Relaxed structures: P21/c SrNb2O6(011) on Cmcm BaZnOS(001)

1 cell of SrNb2O6(011) on 4 of BaZnOS(001), with [100] along [100]; the film is strained by +4.1% and +2.2% in the plane and −2.3% along its normal. The learned potential PET-MAD placed the film on the substrate, for up to three pairs of terminations. DFT then relaxed up to 6 Å on each side of the interface, with the rest of the substrate held and the rest of the film rigid, and the same atoms of each slab alone.

The interface (24 Ba, 32 Nb, 120 O, 24 S, 16 Sr and 24 Zn atoms), relaxed in r2SCAN+rVV10:
240
Lattice="7.8639 0 0 0 12.8377 0 0 0 53.76" pbc="T T F"
S 1.962 10.242 7.27
S 5.894 10.242 7.27
Zn 3.927 11.32 7.841
Zn 7.859 11.32 7.841
Ba 3.93 7.707 7.86
Ba 7.862 7.707 7.86
O 1.961 6.512 8.993
O 5.893 6.512 8.993
O 3.93 12.434 9.318
O 7.862 12.434 9.318
Zn 0 1.182 10.456
Zn 3.932 1.182 10.456
S 1.967 2.44 10.486
S 5.899 2.44 10.486
Ba 0.005 4.923 10.614
Ba 3.937 4.923 10.614
Zn 1.964 7.624 10.618
Zn 5.896 7.624 10.618
S 3.929 8.87 10.651
S 7.861 8.87 10.651
Ba 1.965 11.466 10.68
Ba 5.897 11.466 10.68
O 1.961 6.348 12.095
O 5.893 6.348 12.095
O 0 0.075 12.196
O 3.932 0.075 12.196
Ba 1.966 1.371 13.658
Ba 5.898 1.371 13.658
S 0 3.935 13.658
S 3.932 3.935 13.658
Zn 1.966 5.155 13.658
Zn 5.898 5.155 13.658
Ba 0 7.79 13.658
Ba 3.932 7.79 13.658
S 1.966 10.354 13.658
S 5.898 10.354 13.658
Zn 0 11.574 13.658
Zn 3.932 11.574 13.658
O 0 0 15.181
O 3.932 0 15.181
O 1.966 6.419 15.181
O 5.898 6.419 15.181
Zn 0 1.264 16.705
Zn 3.932 1.264 16.705
S 1.966 2.483 16.705
S 5.898 2.483 16.705
Ba 0 5.047 16.705
Ba 3.932 5.047 16.705
Zn 1.966 7.683 16.705
Zn 5.898 7.683 16.705
S 0 8.902 16.705
S 3.932 8.902 16.705
Ba 1.966 11.466 16.705
Ba 5.898 11.466 16.705
O 0 0 18.228
O 3.932 0 18.228
O 1.966 6.419 18.228
O 5.898 6.419 18.228
Ba 1.966 1.371 19.752
Ba 5.898 1.371 19.752
S 0 3.935 19.752
S 3.932 3.935 19.752
Zn 1.966 5.155 19.752
Zn 5.898 5.155 19.752
Ba 0 7.79 19.752
Ba 3.932 7.79 19.752
S 1.966 10.354 19.752
S 5.898 10.354 19.752
Zn 0 11.574 19.752
Zn 3.932 11.574 19.752
O 1.967 6.509 21.152
O 5.898 6.523 21.153
O 0.045 0.008 21.287
O 3.89 0.009 21.286
Ba 1.967 11.382 22.546
Ba 3.932 4.924 22.723
Ba 7.859 4.927 22.722
Zn 1.966 7.624 22.809
Zn 5.896 7.64 22.83
Ba 5.905 11.328 22.836
S 0.021 8.854 23.024
S 3.91 8.857 23.023
Zn 0.018 1.062 23.056
Zn 3.928 1.063 23.055
S 5.905 2.31 23.154
S 1.972 2.3 23.266
O 1.964 6.032 23.912
O 5.895 6.031 23.899
O 4.022 12.452 24.394
O 7.807 12.451 24.395
Zn 1.946 5.347 25.586
Zn 5.884 5.445 25.614
Ba 2 11.892 25.865
Ba 5.927 0.623 26.092
S 3.926 4.766 26.468
S 7.836 4.759 26.47
O 0.4 0.168 27.636
O 3.555 0.182 27.641
Sr 1.954 8.355 27.747
Sr 1.966 2.412 27.867
O 0.336 10.113 28.448
O 3.581 10.146 28.393
O 1.966 5.011 28.669
O 5.888 11.914 28.83
O 7.71 3.148 28.91
O 4.116 3.154 28.903
Nb 0.147 5.284 29.032
Nb 4.036 5.299 29.027
O 0.266 7.202 29.049
O 3.677 7.194 29.007
O 5.912 5.451 29.095
Nb 0.179 11.918 29.13
Nb 4.022 11.893 29.051
O 5.867 8.768 29.713
O 1.948 12.035 29.744
Nb 7.616 8.897 30.219
Nb 3.892 8.883 30.285
O 1.987 2.387 30.388
O 2.007 8.937 30.397
O 4.253 0.63 30.48
O 7.501 0.644 30.468
Nb 3.862 2.449 30.633
Nb 7.652 2.495 30.669
O 0.175 4.812 30.831
O 3.757 4.835 30.802
O 4.172 10.667 30.905
O 7.613 10.672 30.929
O 5.886 2.927 31.098
O 4.287 7.848 31.812
O 7.503 7.898 31.827
Sr 5.914 5.634 31.886
Sr 5.899 12.187 32.101
Sr 1.971 11.184 32.187
O 0.421 2.693 32.58
O 3.569 2.727 32.617
Sr 1.984 4.933 32.58
O 1.992 7.558 33.356
O 0.274 12.693 33.418
O 3.706 12.698 33.418
O 4.199 5.756 33.674
O 7.665 5.759 33.666
O 5.909 1.514 33.822
Nb 0.235 7.959 33.795
Nb 4.063 7.998 33.833
O 3.621 9.857 33.939
O 0.391 9.848 33.981
Nb 0.239 1.661 34.136
Nb 4.072 1.652 34.084
O 5.907 8.113 34.099
O 5.92 11.379 34.569
O 1.992 1.76 34.713
Nb 7.674 11.485 35.147
O 2.005 5.021 35.175
Nb 3.841 11.493 35.2
O 4.292 3.282 35.347
O 7.52 3.291 35.304
Nb 3.846 5.142 35.447
Nb 7.674 5.183 35.484
O 2.002 11.63 35.455
O 0.249 7.374 35.61
O 3.711 7.381 35.603
O 4.206 0.444 35.866
O 7.638 0.45 35.866
O 5.92 5.586 35.92
Sr 5.931 8.226 36.716
O 4.327 10.425 36.689
O 7.502 10.452 36.717
Sr 5.93 2.038 36.998
Sr 1.996 0.902 37.153
O 0.425 5.319 37.429
Sr 1.996 7.559 37.426
O 3.599 5.348 37.458
O 2.006 10.19 38.222
O 0.288 2.487 38.285
O 3.721 2.492 38.285
O 4.213 8.387 38.541
O 7.679 8.39 38.532
O 5.924 4.146 38.688
Nb 0.249 10.59 38.662
Nb 4.078 10.629 38.7
O 0.405 12.479 38.847
O 3.636 12.488 38.805
Nb 0.253 4.292 39.002
Nb 4.086 4.283 38.95
O 5.921 10.744 38.966
O 5.934 1.172 39.435
O 2.007 4.391 39.579
Nb 7.688 1.278 40.013
O 2.02 7.652 40.042
Nb 3.855 1.287 40.066
O 4.306 5.913 40.213
O 7.534 5.922 40.17
O 2.016 1.424 40.321
Nb 3.86 7.773 40.314
Nb 7.688 7.814 40.351
O 0.263 10.005 40.477
O 3.725 10.012 40.47
O 4.22 3.076 40.732
O 7.652 3.082 40.732
O 5.934 8.217 40.787
Sr 5.932 10.822 41.509
O 4.31 0.174 41.552
O 7.564 0.206 41.573
Sr 5.981 4.623 41.926
Sr 2.033 3.572 42.104
Sr 1.991 10.019 42.244
O 0.399 7.969 42.289
O 3.655 7.995 42.302
O 0.317 5.19 43.066
O 3.804 5.176 43.064
O 2.032 12.715 43.168
O 4.177 10.799 43.342
O 7.639 10.809 43.34
Nb 0.232 0.381 43.511
Nb 4.042 0.397 43.525
O 5.945 0.413 43.719
O 0.378 2.186 43.682
O 3.737 2.189 43.673
Nb 4.036 6.863 43.806
O 5.939 6.897 43.761
Nb 0.317 6.875 43.865
O 2.079 7.077 44.318
O 5.999 3.749 44.359
O 2.042 3.905 44.914
Nb 7.845 3.892 45.043
Nb 3.964 3.896 45.064
Nb 3.924 10.466 45.105
Nb 7.745 10.471 45.115
O 4.269 8.613 45.248
O 7.709 8.577 45.193
O 2.019 10.375 45.224
O 0.144 12.523 45.314
O 3.954 12.498 45.348
O 4.243 5.715 45.607
O 7.706 5.729 45.596
O 5.992 10.677 45.853
Sr 5.985 1.061 46.162
Sr 5.986 7.243 46.327
O 4.347 2.864 46.453
O 7.579 2.884 46.473

The strained slab of P21/c SrNb2O6(011) alone (32 Nb, 96 O and 16 Sr atoms), relaxed in r2SCAN+rVV10:
144
Lattice="7.8639 0 0 0 12.8377 0 0 0 32" pbc="T T F"
O 0.324 0.034 6.596
O 3.599 0.053 6.619
Sr 1.94 8.508 6.753
Sr 1.94 1.849 6.904
O 1.936 5.111 7.205
O 0.228 10.027 7.481
O 3.68 10.04 7.471
O 3.965 3.264 7.717
O 7.79 3.237 7.75
O 5.909 5.381 7.798
Nb 0.172 5.283 7.942
O 0.221 7.181 7.922
O 3.657 7.151 7.867
Nb 3.998 5.29 7.953
Nb 0.073 11.87 8.037
Nb 3.957 11.864 8.021
O 5.888 11.853 8.17
O 5.848 8.682 8.744
O 1.932 12.025 8.707
Nb 7.611 8.887 9.203
O 1.984 2.505 9.348
O 1.985 8.854 9.324
Nb 3.891 8.895 9.262
O 4.194 0.739 9.401
O 7.561 0.744 9.391
Nb 3.882 2.531 9.543
Nb 7.691 2.552 9.562
O 0.277 4.942 9.718
O 3.774 4.95 9.717
O 5.896 3.046 9.904
O 4.113 10.596 9.997
O 7.625 10.585 9.995
Sr 5.94 5.74 10.834
O 4.278 7.779 10.772
O 7.521 7.81 10.79
Sr 5.894 12.175 10.981
Sr 1.948 11.169 11.141
O 0.37 2.72 11.496
O 3.612 2.75 11.517
Sr 2 4.982 11.544
O 1.995 7.558 12.284
O 0.277 12.693 12.346
O 3.71 12.698 12.346
O 4.202 5.756 12.602
O 7.669 5.759 12.594
O 5.913 1.514 12.75
Nb 0.239 7.959 12.723
Nb 4.067 7.997 12.761
O 0.394 9.848 12.909
O 3.625 9.857 12.867
Nb 4.075 1.652 13.012
O 5.91 8.113 13.027
Nb 0.242 1.661 13.064
O 5.923 11.378 13.497
O 1.996 1.759 13.641
O 2.009 5.02 14.103
Nb 3.844 11.493 14.127
Nb 7.677 11.485 14.075
O 7.524 3.291 14.232
O 4.295 3.281 14.274
Nb 3.849 5.142 14.375
Nb 7.678 5.183 14.412
O 2.006 11.63 14.383
O 0.253 7.374 14.538
O 3.715 7.381 14.531
O 4.209 0.444 14.793
O 7.641 0.45 14.794
O 5.923 5.585 14.848
Sr 5.934 8.226 15.644
O 4.33 10.424 15.617
O 7.505 10.451 15.645
Sr 5.934 2.038 15.925
Sr 2 0.901 16.081
O 0.429 5.318 16.357
O 3.603 5.347 16.386
Sr 2 7.559 16.354
O 0.292 2.486 17.213
O 3.724 2.491 17.213
O 2.01 10.189 17.15
O 4.217 8.387 17.468
O 7.683 8.39 17.46
O 5.927 4.145 17.616
Nb 0.253 10.59 17.59
Nb 4.081 10.628 17.628
O 3.639 12.488 17.733
O 0.409 12.479 17.775
Nb 0.257 4.292 17.93
Nb 4.09 4.283 17.878
O 5.925 10.744 17.894
O 5.937 1.172 18.363
O 2.01 4.391 18.507
Nb 7.691 1.278 18.941
Nb 3.858 1.287 18.994
O 2.023 7.652 18.97
O 4.31 5.913 19.141
O 7.538 5.922 19.098
O 2.02 1.423 19.249
Nb 3.864 7.773 19.242
Nb 7.692 7.814 19.279
O 0.267 10.005 19.404
O 3.729 10.012 19.398
O 4.223 3.075 19.66
O 7.655 3.081 19.66
O 5.937 8.216 19.715
Sr 5.936 10.822 20.436
O 4.313 0.174 20.48
O 7.567 0.205 20.501
Sr 5.985 4.622 20.854
Sr 2.037 3.571 21.032
O 0.402 7.969 21.217
O 3.658 7.995 21.23
Sr 1.995 10.018 21.172
O 0.32 5.19 21.994
O 3.808 5.175 21.992
O 2.036 12.715 22.096
O 4.18 10.798 22.27
O 7.643 10.809 22.268
Nb 0.236 0.381 22.439
Nb 4.046 0.397 22.453
O 5.949 0.413 22.647
O 0.382 2.186 22.61
O 3.74 2.189 22.601
Nb 4.039 6.862 22.734
O 5.942 6.897 22.689
Nb 0.32 6.874 22.793
O 2.083 7.077 23.246
O 6.003 3.749 23.287
O 2.045 3.904 23.842
Nb 3.968 3.896 23.992
Nb 7.848 3.892 23.971
Nb 3.928 10.466 24.033
Nb 7.749 10.47 24.043
O 7.712 8.577 24.12
O 4.272 8.613 24.175
O 2.023 10.374 24.152
O 0.147 12.522 24.242
O 3.957 12.497 24.276
O 4.247 5.715 24.535
O 7.71 5.729 24.524
O 5.995 10.677 24.78
Sr 5.989 1.06 25.09
Sr 5.99 7.242 25.255
O 4.351 2.863 25.381
O 7.583 2.884 25.401

The interface (24 Ba, 32 Nb, 120 O, 24 S, 16 Sr and 24 Zn atoms), relaxed in r2SCAN+rVV10:
240
Lattice="7.8639 0 0 0 12.8377 0 0 0 53.76" pbc="T T F"
S 1.962 10.242 7.18
S 5.894 10.242 7.18
Ba 3.93 7.707 7.77
Ba 7.862 7.707 7.77
Zn 3.927 11.32 7.751
Zn 7.859 11.32 7.751
O 1.961 6.512 8.903
O 5.893 6.512 8.903
O 3.93 12.434 9.228
O 7.862 12.434 9.228
Zn 0 1.182 10.366
Zn 3.932 1.182 10.366
S 1.967 2.44 10.396
S 5.899 2.44 10.396
Ba 0.005 4.923 10.524
Ba 3.937 4.923 10.524
Zn 1.964 7.624 10.528
Zn 5.896 7.624 10.528
S 3.929 8.87 10.562
S 7.861 8.87 10.562
Ba 1.965 11.466 10.59
Ba 5.897 11.466 10.59
O 1.961 6.348 12.005
O 5.893 6.348 12.005
O 0 0.075 12.106
O 3.932 0.075 12.106
Ba 1.966 1.371 13.568
Ba 5.898 1.371 13.568
S 0 3.935 13.568
S 3.932 3.935 13.568
Zn 1.966 5.155 13.568
Zn 5.898 5.155 13.568
Ba 0 7.79 13.568
Ba 3.932 7.79 13.568
S 1.966 10.354 13.568
S 5.898 10.354 13.568
Zn 0 11.574 13.568
Zn 3.932 11.574 13.568
O 0 0 15.091
O 3.932 0 15.091
O 1.966 6.419 15.091
O 5.898 6.419 15.091
Zn 0 1.264 16.615
Zn 3.932 1.264 16.615
S 1.966 2.483 16.615
S 5.898 2.483 16.615
Ba 0 5.047 16.615
Ba 3.932 5.047 16.615
Zn 1.966 7.683 16.615
Zn 5.898 7.683 16.615
S 0 8.902 16.615
S 3.932 8.902 16.615
Ba 1.966 11.466 16.615
Ba 5.898 11.466 16.615
O 0 0 18.139
O 3.932 0 18.139
O 1.966 6.419 18.139
O 5.898 6.419 18.139
Ba 1.966 1.371 19.662
Ba 5.898 1.371 19.662
S 0 3.935 19.662
S 3.932 3.935 19.662
Zn 1.966 5.155 19.662
Zn 5.898 5.155 19.662
Ba 0 7.79 19.662
Ba 3.932 7.79 19.662
S 1.966 10.354 19.662
S 5.898 10.354 19.662
Zn 0 11.574 19.662
Zn 3.932 11.574 19.662
O 1.965 6.497 21.119
O 5.899 6.52 21.072
O 3.968 12.798 21.209
O 7.829 12.798 21.207
Ba 0.066 5.039 22.532
Ba 3.863 5.04 22.539
Ba 1.967 11.345 22.712
Ba 5.898 11.306 22.662
Zn 0.008 1.135 22.812
Zn 3.931 1.136 22.814
S 1.968 2.369 22.765
S 5.902 2.411 22.859
Zn 5.898 7.483 22.88
Zn 1.964 7.583 22.907
S 3.944 8.776 22.946
S 7.85 8.779 22.946
O 5.899 5.793 23.871
O 1.96 5.962 24.011
O 3.955 12.684 24.287
O 7.858 12.681 24.283
Zn 5.902 4.085 24.679
Zn 1.952 4.647 25.299
Ba 1.981 1.007 25.735
Ba 5.919 0.563 25.804
S 3.936 3.587 25.799
S 7.843 3.586 25.835
O 0.386 12.395 27.638
O 3.541 12.422 27.666
Sr 5.853 4.445 27.822
Sr 1.954 10.405 28.003
O 1.977 7.223 28.464
O 0.171 2.25 28.711
O 3.787 2.297 28.684
O 5.873 6.905 28.715
O 3.994 9.103 28.873
O 7.792 9.098 28.885
O 5.895 0.434 29.113
Nb 0.15 7.029 29.078
Nb 3.918 7.05 29.088
Nb 0.129 0.44 29.219
Nb 3.989 0.485 29.2
O 0.074 5.174 29.192
O 3.808 5.166 29.2
O 1.95 0.264 29.844
O 5.895 3.53 30.012
Nb 7.711 3.34 30.42
Nb 3.777 3.387 30.412
O 1.989 9.863 30.467
O 4.231 11.604 30.531
O 7.54 11.582 30.505
O 1.935 3.351 30.704
Nb 3.881 9.806 30.688
Nb 7.685 9.761 30.699
O 0.215 7.413 30.856
O 3.795 7.42 30.861
O 5.896 9.303 31.046
O 4.108 1.643 31.129
O 7.633 1.615 31.178
O 4.267 4.471 31.945
O 7.524 4.455 31.987
Sr 5.93 6.467 31.993
Sr 5.891 0.1 32.186
Sr 1.97 1.083 32.336
O 0.381 9.585 32.636
Sr 1.993 7.278 32.697
O 3.604 9.554 32.663
O 1.998 4.702 33.453
O 0.281 12.405 33.515
O 3.713 12.4 33.515
O 4.205 6.505 33.771
O 7.672 6.502 33.762
Nb 0.242 4.302 33.892
Nb 4.07 4.263 33.93
O 5.916 10.746 33.918
O 3.628 2.404 34.035
O 0.397 2.413 34.078
O 5.913 4.148 34.196
Nb 0.245 10.6 34.233
Nb 4.078 10.609 34.181
O 5.926 0.882 34.666
O 1.999 10.501 34.809
Nb 7.68 0.776 35.243
Nb 3.847 0.767 35.296
O 2.012 7.24 35.272
O 4.298 8.979 35.443
O 7.526 8.97 35.401
Nb 3.852 7.119 35.544
O 2.009 0.631 35.551
Nb 7.681 7.078 35.581
O 0.256 4.887 35.707
O 3.717 4.88 35.7
O 5.926 6.675 36.017
O 4.212 11.816 35.962
O 7.644 11.81 35.963
O 4.333 1.836 36.785
O 7.508 1.809 36.813
Sr 5.937 4.035 36.813
Sr 5.937 10.223 37.094
Sr 2.003 11.359 37.25
Sr 2.003 4.702 37.523
O 0.432 6.942 37.525
O 3.606 6.913 37.555
O 2.013 2.071 38.319
O 0.295 9.774 38.382
O 3.727 9.769 38.382
O 4.22 3.874 38.637
O 7.686 3.87 38.629
Nb 4.084 1.632 38.797
Nb 0.256 1.671 38.758
O 5.93 8.115 38.785
O 0.412 12.619 38.944
O 3.642 12.61 38.902
Nb 4.093 7.977 39.047
O 5.928 1.516 39.063
Nb 0.26 7.969 39.099
O 5.94 11.089 39.532
O 2.013 7.87 39.676
O 2.026 4.609 40.139
Nb 7.694 10.982 40.11
Nb 3.861 10.974 40.163
O 4.313 6.348 40.31
O 7.541 6.339 40.267
Nb 7.695 4.446 40.448
Nb 3.867 4.488 40.41
O 2.023 10.837 40.418
O 3.732 2.249 40.566
O 0.27 2.255 40.573
O 4.226 9.185 40.829
O 7.658 9.179 40.829
O 5.94 4.044 40.884
Sr 5.942 1.426 41.612
O 7.551 12.03 41.681
O 4.323 12.072 41.652
Sr 5.969 7.605 41.983
Sr 2.045 8.648 42.151
Sr 2.007 2.263 42.356
O 0.427 4.315 42.375
O 3.664 4.308 42.417
O 0.315 7.105 43.161
O 3.802 7.087 43.198
O 2.031 12.37 43.24
O 4.178 1.41 43.438
O 7.674 1.401 43.429
Nb 4.045 11.838 43.637
Nb 0.265 11.864 43.616
O 5.991 5.446 43.666
O 3.657 10.029 43.749
O 0.46 10.032 43.776
O 5.936 11.766 43.843
Nb 0.219 5.401 43.939
Nb 4.149 5.386 43.946
O 5.986 8.498 44.391
O 2.023 5.224 44.487
Nb 4.038 8.428 45.103
Nb 7.801 8.434 45.092
Nb 3.964 1.811 45.2
Nb 7.756 1.811 45.201
O 7.712 3.646 45.158
O 4.208 3.655 45.191
O 2.068 8.268 45.257
O 2.033 1.871 45.382
O 0.17 12.536 45.399
O 3.904 12.543 45.419
O 4.194 6.586 45.707
O 7.786 6.597 45.692
O 5.96 1.497 45.885
Sr 5.986 11.388 46.311
O 7.53 9.448 46.518
O 4.425 9.458 46.495
Sr 2.056 6.199 46.618

The strained slab of P21/c SrNb2O6(011) alone (32 Nb, 96 O and 16 Sr atoms), relaxed in r2SCAN+rVV10:
144
Lattice="7.8639 0 0 0 12.8377 0 0 0 32" pbc="T T F"
Sr 5.882 2.576 6.55
O 0.399 12.176 6.649
O 3.515 12.171 6.67
Sr 1.949 10.228 6.848
O 1.973 7.282 7.266
O 0.152 2.187 7.478
O 3.748 2.202 7.463
O 5.906 6.928 7.741
O 4.028 9.081 7.74
O 7.768 9.092 7.762
O 5.875 0.51 7.913
O 0.208 5.146 8.022
O 3.74 5.136 7.984
Nb 0.164 6.982 7.953
Nb 3.965 6.983 7.954
Nb 0.128 0.343 8.085
Nb 3.894 0.354 8.074
O 5.913 3.55 8.678
O 1.952 0.271 8.777
Nb 3.799 3.406 9.216
Nb 7.729 3.384 9.221
O 2.001 9.865 9.322
O 4.282 11.592 9.425
O 7.484 11.585 9.4
O 1.946 3.352 9.495
Nb 3.889 9.783 9.529
Nb 7.668 9.75 9.553
O 0.253 7.395 9.725
O 3.771 7.384 9.716
O 5.902 9.255 9.93
O 4.129 1.69 9.959
O 7.632 1.671 9.995
O 4.283 4.466 10.75
O 7.499 4.45 10.795
Sr 5.932 6.523 10.816
Sr 5.891 0.15 11.028
Sr 1.971 1.152 11.183
Sr 1.997 7.335 11.545
O 0.39 9.588 11.485
O 3.606 9.551 11.513
O 1.997 4.73 12.281
O 0.28 12.433 12.344
O 3.712 12.427 12.344
O 4.204 6.532 12.599
O 7.671 6.529 12.591
Nb 0.241 4.329 12.72
O 5.915 10.774 12.747
Nb 4.069 4.29 12.759
O 0.397 2.44 12.906
O 3.627 2.431 12.864
O 5.912 4.175 13.025
Nb 4.078 10.636 13.009
Nb 0.244 10.627 13.061
O 5.925 0.909 13.494
O 1.998 10.528 13.638
Nb 3.846 0.795 14.125
Nb 7.679 0.803 14.072
O 2.011 7.267 14.101
O 7.526 8.997 14.229
O 4.298 9.006 14.272
O 2.008 0.658 14.38
Nb 3.852 7.146 14.373
Nb 7.68 7.105 14.41
O 0.255 4.914 14.535
O 3.717 4.907 14.529
O 5.925 6.703 14.846
O 4.211 11.844 14.791
O 7.643 11.838 14.791
O 7.507 1.836 15.642
O 4.333 1.863 15.614
Sr 5.937 4.062 15.641
Sr 5.936 10.25 15.923
Sr 2.002 11.386 16.079
Sr 2.002 4.729 16.352
O 3.605 6.94 16.383
O 0.431 6.97 16.354
O 2.012 2.099 17.148
O 0.294 9.802 17.21
O 3.726 9.796 17.21
O 4.219 3.901 17.466
O 7.685 3.898 17.457
Nb 0.255 1.698 17.587
Nb 4.083 1.659 17.625
O 5.929 8.143 17.614
O 3.641 12.637 17.731
O 0.411 12.646 17.773
O 5.927 1.544 17.891
Nb 0.259 7.996 17.928
Nb 4.092 8.005 17.876
O 5.939 11.116 18.361
O 2.012 7.897 18.505
Nb 7.693 11.01 18.939
O 2.025 4.636 18.967
Nb 3.861 11.001 18.991
O 4.312 6.375 19.139
O 7.54 6.366 19.096
Nb 3.866 4.515 19.239
O 2.022 10.864 19.247
Nb 7.694 4.474 19.276
O 0.269 2.283 19.402
O 3.731 2.276 19.395
O 5.939 4.071 19.712
O 4.226 9.213 19.657
O 7.657 9.207 19.658
Sr 5.941 1.453 20.441
O 4.322 12.099 20.481
O 7.551 12.057 20.51
Sr 5.968 7.632 20.811
Sr 2.044 8.675 20.98
Sr 2.006 2.291 21.185
O 0.427 4.342 21.204
O 3.663 4.336 21.246
O 0.314 7.132 21.989
O 3.801 7.115 22.026
O 2.031 12.398 22.069
O 4.177 1.437 22.267
O 7.673 1.428 22.258
Nb 0.264 11.891 22.445
O 5.99 5.473 22.494
Nb 4.045 11.865 22.466
O 0.459 10.059 22.604
O 3.656 10.056 22.578
O 5.935 11.793 22.672
Nb 0.218 5.428 22.767
Nb 4.148 5.414 22.774
O 5.985 8.525 23.22
O 2.022 5.251 23.316
Nb 4.037 8.455 23.932
Nb 7.801 8.461 23.92
Nb 3.963 1.839 24.029
Nb 7.755 1.838 24.03
O 4.207 3.682 24.02
O 7.711 3.674 23.987
O 2.067 8.295 24.086
O 2.032 1.899 24.21
O 0.169 12.563 24.227
O 3.903 12.571 24.248
O 4.193 6.613 24.536
O 7.785 6.624 24.521
O 5.959 1.524 24.714
Sr 5.985 11.415 25.14
O 4.424 9.486 25.324
O 7.529 9.475 25.347
Sr 2.055 6.227 25.446
